Relaxed structures: R-3m RbSmO2(0001) on Cmc21 Ag2GeS3(100)

4 cells of RbSmO2(0001) on 1 of Ag2GeS3(100), with [1-100] along [001]; the film is strained by +3.9% and −2.1% in the plane and −0.3% along its normal. The learned potential PET-MAD placed the film on the substrate, for up to three pairs of terminations. DFT then relaxed up to 6 Å on each side of the interface, with the rest of the substrate held and the rest of the film rigid, and the same atoms of each slab alone.

The interface (16 Ag, 8 Ge, 24 O, 12 Rb, 24 S and 12 Sm atoms), relaxed in r2SCAN+rVV10:
96
Lattice="6.4303 0 0 0 6.995 0 0 0 56" pbc="T T F"
S 0.734 2.043 6.66
S 3.943 4.957 6.655
Ag 3.017 2.766 7.308
Ag 6.223 4.227 7.304
Ge 0.211 1.108 8.541
Ge 3.424 5.888 8.539
S 4.315 0.989 8.613
S 1.099 6.005 8.606
S 0.745 2.107 10.407
Ag 3.218 2.52 10.389
Ag 0.007 4.477 10.391
S 3.961 4.892 10.406
Ag 6.422 1.037 12.62
S 3.93 1.36 12.576
S 0.715 5.635 12.576
Ag 3.207 5.958 12.62
Ge 3.397 2.377 14.421
S 1.06 2.51 14.421
S 4.275 4.485 14.421
Ge 0.181 4.618 14.421
Ag 6.422 1.037 16.223
Ag 3.207 5.958 16.223
S 3.93 1.36 16.267
S 0.715 5.635 16.267
S 0.715 2.138 18.43
S 3.93 4.857 18.43
Ag 3.207 2.46 18.474
Ag 6.422 4.535 18.474
S 4.275 0.988 20.276
Ge 0.181 1.121 20.276
Ge 3.397 5.875 20.276
S 1.06 6.007 20.276
S 0.715 2.138 22.122
Ag 3.207 2.46 22.078
Ag 6.422 4.535 22.078
S 3.93 4.857 22.122
Ag 6.423 0.99 24.272
S 3.945 1.386 24.301
S 0.75 5.617 24.286
Ag 3.243 5.988 24.304
S 1.03 2.503 26.1
S 4.252 4.508 26.148
Ge 0.165 4.598 26.13
Ge 3.374 2.41 26.152
Ag 6.143 0.693 27.26
Ag 2.974 6.29 27.39
S 0.702 5.541 28.028
S 3.908 1.475 28.058
Rb 5.56 3.408 30.622
Rb 5.482 6.899 30.709
O 0.22 1.655 32.487
O 0.218 5.153 32.492
O 3.617 3.406 32.597
O 3.603 6.898 32.616
Sm 1.445 3.403 33.553
Sm 1.441 6.902 33.563
Sm 4.624 1.659 33.749
Sm 4.622 5.147 33.754
O 2.442 1.659 34.802
O 2.441 5.149 34.804
O 5.743 3.402 34.882
O 5.742 6.903 34.882
Rb 0.361 1.655 36.896
Rb 3.577 3.403 36.896
Rb 0.361 5.152 36.896
Rb 3.577 6.901 36.896
O 4.667 1.655 38.964
O 1.452 3.404 38.964
O 4.667 5.152 38.964
O 1.452 6.901 38.964
Sm 2.506 1.655 40.137
Sm 5.721 3.403 40.137
Sm 2.506 5.152 40.137
Sm 5.721 6.901 40.137
O 0.344 1.654 41.312
O 3.559 3.403 41.312
O 0.344 5.152 41.312
O 3.559 6.9 41.312
Rb 4.648 1.655 43.379
Rb 1.433 3.403 43.379
Rb 4.648 5.152 43.379
Rb 1.433 6.901 43.379
O 5.742 3.4 45.398
O 5.742 6.897 45.398
O 2.58 1.651 45.463
O 2.58 5.148 45.463
Sm 0.399 1.651 46.474
Sm 0.399 5.149 46.474
Sm 3.556 3.401 46.641
Sm 3.556 6.899 46.641
O 1.406 3.4 47.572
O 1.406 6.897 47.572
O 4.757 1.651 47.683
O 4.757 5.149 47.683
Rb 5.906 3.401 49.478
Rb 5.906 6.899 49.478

The strained slab of R-3m RbSmO2(0001) alone (24 O, 12 Rb and 12 Sm atoms), relaxed in r2SCAN+rVV10:
48
Lattice="6.4303 0 0 0 6.995 0 0 0 32" pbc="T T F"
Rb 5.516 3.401 6.596
Rb 5.516 6.899 6.596
O 0.221 1.652 8.316
O 0.222 5.151 8.316
O 3.62 3.401 8.447
O 3.621 6.899 8.447
Sm 1.459 3.401 9.427
Sm 1.458 6.898 9.426
Sm 4.629 1.652 9.626
Sm 4.63 5.149 9.627
O 2.443 1.653 10.655
O 5.752 3.402 10.732
O 2.444 5.15 10.655
O 5.753 6.899 10.732
Rb 0.369 1.653 12.76
Rb 3.584 3.402 12.76
Rb 0.369 5.151 12.76
Rb 3.584 6.899 12.76
O 4.674 1.654 14.828
O 1.459 3.402 14.828
O 4.674 5.151 14.828
O 1.459 6.9 14.828
Sm 2.513 1.653 16.001
Sm 5.728 3.402 16.001
Sm 2.513 5.151 16.001
Sm 5.728 6.899 16.001
O 0.351 1.653 17.176
O 3.566 3.402 17.176
O 0.351 5.15 17.176
O 3.566 6.899 17.176
Rb 4.656 1.653 19.243
Rb 1.441 3.402 19.243
Rb 4.656 5.151 19.243
Rb 1.441 6.899 19.243
O 2.587 1.649 21.327
O 5.749 3.398 21.262
O 2.587 5.147 21.327
O 5.749 6.896 21.262
Sm 0.406 1.65 22.338
Sm 0.406 5.148 22.338
Sm 3.564 3.4 22.505
Sm 3.564 6.898 22.505
O 1.414 3.399 23.436
O 1.414 6.896 23.436
O 4.764 1.65 23.547
O 4.764 5.147 23.547
Rb 5.913 3.4 25.342
Rb 5.913 6.897 25.342
